Relaxed structures from a DFT study of the gas-phase oxidative addition Rh(MeCp) + HCl → RhH(MeCp)Cl

They can include metastable forms and fragments. Learned potentials proposed many of the starting structures.

A free molecule (6 C, 1 Cl, 8 H and 1 Rh atoms, singlet), relaxed in ωB97X-D3(BJ):
16
pbc="F F F"
Rh 1.38 -0.007 -0.299
C -1.231 1.675 0.25
H -2.309 1.593 0.464
H -1.106 2.215 -0.699
H -0.759 2.262 1.05
C -0.621 0.311 0.163
C -0.02 -0.43 1.243
H 0.129 -0.071 2.259
C 0.444 -1.652 0.697
H 1.002 -2.422 1.229
C -0.043 -1.759 -0.676
H 0.161 -2.589 -1.353
C -0.705 -0.583 -0.994
H -1.115 -0.308 -1.966
Cl 2.484 0.96 -2.014
H 2.31 0.805 0.646

The reactants' complex (6 C, 1 Cl, 8 H and 1 Rh atoms, triplet), relaxed in ωB97X-D3(BJ):
16
pbc="F F F"
Rh -0.354 -0.455 1.265
C -1.264 0.54 -1.811
H -2.005 -0.269 -1.895
H -1.783 1.441 -1.451
H -0.884 0.753 -2.825
C -0.142 0.156 -0.888
C 0.379 -1.167 -0.69
H 0.011 -2.071 -1.176
C 1.519 -1.078 0.175
H 2.153 -1.907 0.489
C 1.698 0.293 0.52
H 2.482 0.694 1.162
C 0.677 1.05 -0.132
H 0.551 2.132 -0.083
Cl -1.071 0.351 3.455
H -1.968 -0.464 3.886
